Relaxed surfaces of IrNi3S8 (P-3m1)

Miller indices refer to the conventional cell with roughly a = 6.8 Å, c = 5.0 Å. A slab's termination, or an adsorbate's site, needn't be the most stable one. Unless it was free, the lattice is the bulk crystal's, which may come from another functional.

A (0001) slab (2 Ir, 6 Ni and 16 S atoms), relaxed in RPBE:
24
Lattice="6.8263 0 0 -3.4132 5.9118 0 0 0 21.6331" pbc="T T F"
S 1.757 1.014 5.862
S 5.07 1.014 5.862
S 0 3.941 5.922
S 3.413 3.883 5.862
Ir 0 0 7.08
Ni 3.413 0 7.08
Ni -1.707 2.956 7.08
Ni 1.707 2.956 7.08
S 3.413 1.971 8.236
S 0 2.028 8.297
S -1.657 4.898 8.297
S 1.657 4.898 8.297
S 1.757 1.014 13.337
S 5.07 1.014 13.337
S 3.413 3.883 13.337
S 0 3.941 13.397
Ir 0 0 14.553
Ni 3.413 0 14.554
Ni -1.707 2.956 14.554
Ni 1.707 2.956 14.554
S 3.413 1.971 15.711
S 0 2.028 15.771
S -1.657 4.898 15.771
S 1.657 4.898 15.771

A (0001) slab with H added as an adsorbate (1 H, 2 Ir, 6 Ni and 16 S atoms), relaxed in RPBE with the first 12 atoms held:
25
Lattice="6.8263 0 0 -3.4132 5.9118 0 0 0 21.6331" pbc="T T F"
S 1.757 1.014 4.612
S 5.07 1.014 4.612
S 3.413 3.883 4.612
S 0 3.941 4.672
Ir 0 0 5.83
Ni 3.413 0 5.83
Ni -1.707 2.956 5.83
Ni 1.707 2.956 5.83
S 0 2.028 7.047
S 3.413 1.971 6.986
S -1.657 4.898 7.047
S 1.657 4.898 7.047
H 4.776 1.184 11.096
S 1.359 1.253 12.364
S 3.007 4.108 12.364
S -0.405 4.175 12.416
S 4.712 1.22 12.462
Ni 2.996 0.209 13.57
Ir 6.484 0.198 13.621
Ni 1.296 3.193 13.581
Ni 4.73 3.213 13.57
S 2.993 2.213 14.751
S -0.389 2.258 14.811
S -2.021 5.108 14.755
S 1.263 5.119 14.811

A (0001) slab with H added as an adsorbate (1 H, 2 Ir, 6 Ni and 16 S atoms), relaxed in RPBE with the first 12 atoms held:
25
Lattice="6.8263 0 0 -3.4132 5.9118 0 0 0 21.6331" pbc="T T F"
S 1.757 1.014 4.612
S 5.07 1.014 4.612
S 3.413 3.883 4.612
S 0 3.941 4.672
Ir 0 0 5.83
Ni 3.413 0 5.83
Ni -1.707 2.956 5.83
Ni 1.707 2.956 5.83
S 0 2.028 7.047
S 3.413 1.971 6.986
S -1.657 4.898 7.047
S 1.657 4.898 7.047
S 1.653 1.084 12.038
S 3.3 3.938 12.038
S 4.938 1.09 12.088
S -0.083 3.989 12.098
Ir 6.671 0.09 13.218
Ni 3.333 0.082 13.279
Ni 1.616 3.008 13.268
Ni 5.008 2.984 13.279
S 3.316 2.027 14.435
S -1.803 4.982 14.388
S -0.092 2.09 14.487
S 1.557 4.946 14.487
H -1.89 5.033 15.753

A (0001) slab with H added as an adsorbate (1 H, 2 Ir, 6 Ni and 16 S atoms), relaxed in RPBE with the first 12 atoms held:
25
Lattice="6.8263 0 0 -3.4132 5.9118 0 0 0 21.6331" pbc="T T F"
S 1.757 1.014 4.612
S 5.07 1.014 4.612
S 3.413 3.883 4.612
S 0 3.941 4.672
Ir 0 0 5.83
Ni 3.413 0 5.83
Ni -1.707 2.956 5.83
Ni 1.707 2.956 5.83
S 0 2.028 7.047
S 3.413 1.971 6.986
S -1.657 4.898 7.047
S 1.657 4.898 7.047
S 3.388 2.784 11.899
S -1.583 5.655 11.892
S 1.687 5.834 11.918
S 0.028 2.855 11.969
Ni 1.717 1.739 12.96
Ni 5.122 1.873 13.103
Ir 3.48 4.834 13.106
Ni 0.053 4.828 13.188
S 3.363 0.928 14.231
S 0.06 0.991 14.283
S -1.632 3.782 14.362
S 1.724 4.143 14.661
H 1.751 5.233 15.48

A (0001) slab (2 Ir, 6 Ni and 16 S atoms), relaxed in RPBE with the first 12 atoms held:
24
Lattice="6.8263 0 0 -3.4132 5.9118 0 0 0 21.6331" pbc="T T F"
S 1.757 1.014 4.612
S 5.07 1.014 4.612
S 3.413 3.883 4.612
S 0 3.941 4.672
Ir 0 0 5.83
Ni 3.413 0 5.83
Ni -1.707 2.956 5.83
Ni 1.707 2.956 5.83
S 0 2.028 7.047
S 3.413 1.971 6.986
S -1.657 4.898 7.047
S 1.657 4.898 7.047
S 1.225 1.321 12.127
S 4.538 1.321 12.127
S 2.881 4.19 12.127
S -0.532 4.248 12.187
Ni 2.881 0.307 13.344
Ir 6.295 0.307 13.344
Ni 1.175 3.263 13.344
Ni 4.588 3.263 13.344
S 2.881 2.278 14.503
S -0.532 2.335 14.562
S -2.188 5.205 14.562
S 1.125 5.205 14.562

A (0001) slab with S added as an adsorbate (2 Ir, 6 Ni and 17 S atoms), relaxed in RPBE with the first 12 atoms held:
25
Lattice="6.8263 0 0 -3.4132 5.9118 0 0 0 21.6331" pbc="T T F"
S 1.757 1.014 4.612
S 5.07 1.014 4.612
S 3.413 3.883 4.612
S 0 3.941 4.672
Ir 0 0 5.83
Ni 3.413 0 5.83
Ni -1.707 2.956 5.83
Ni 1.707 2.956 5.83
S 0 2.028 7.047
S 3.413 1.971 6.986
S -1.657 4.898 7.047
S 1.657 4.898 7.047
S 4.603 0.888 11.892
S -0.18 4.277 11.95
S 1.382 1.156 12.056
S 3.129 3.995 12.112
Ni 5.028 2.951 12.448
Ir 6.423 0.152 13.243
Ni 1.347 3.118 13.25
Ni 3.012 0.161 13.324
S -0.568 2.316 14.153
S 1.272 5.041 14.495
S 2.829 2.063 14.673
S -2.126 5.343 14.792
S 1.718 1.019 16.094

A (0001) slab with S added as an adsorbate (2 Ir, 6 Ni and 17 S atoms), relaxed in RPBE with the first 12 atoms held:
25
Lattice="6.8263 0 0 -3.4132 5.9118 0 0 0 21.6331" pbc="T T F"
S 1.757 1.014 4.612
S 5.07 1.014 4.612
S 3.413 3.883 4.612
S 0 3.941 4.672
Ir 0 0 5.83
Ni 3.413 0 5.83
Ni -1.707 2.956 5.83
Ni 1.707 2.956 5.83
S 0 2.028 7.047
S 3.413 1.971 6.986
S -1.657 4.898 7.047
S 1.657 4.898 7.047
S 1.756 1.014 12.154
S 5.07 1.014 12.154
S 0 3.941 12.178
S 3.413 3.884 12.154
Ir 0 0 13.404
Ni -1.68 2.971 13.36
Ni 1.68 2.971 13.36
Ni 0 5.881 13.36
S 3.413 1.971 14.546
S 0 2.046 14.577
S -1.641 4.889 14.577
S 1.641 4.889 14.577
S 3.413 1.971 16.492

A (0001) slab with S added as an adsorbate (2 Ir, 6 Ni and 17 S atoms), relaxed in RPBE with the first 12 atoms held:
25
Lattice="6.8263 0 0 -3.4132 5.9118 0 0 0 21.6331" pbc="T T F"
S 1.757 1.014 4.612
S 5.07 1.014 4.612
S 3.413 3.883 4.612
S 0 3.941 4.672
Ir 0 0 5.83
Ni 3.413 0 5.83
Ni -1.707 2.956 5.83
Ni 1.707 2.956 5.83
S 0 2.028 7.047
S 3.413 1.971 6.986
S -1.657 4.898 7.047
S 1.657 4.898 7.047
S 5.086 1.005 11.993
S -0.098 3.998 11.99
S 1.729 1.099 12.136
S 3.326 3.865 12.136
Ni 3.419 0.001 13.227
Ni 5.122 2.95 13.227
Ir 6.825 0.001 13.298
Ni 1.507 3.071 13.303
S -0.095 2.025 14.531
S -1.64 4.888 14.45
S 1.612 4.981 14.531
S 4.018 1.621 14.718
S 2.372 2.571 15.352
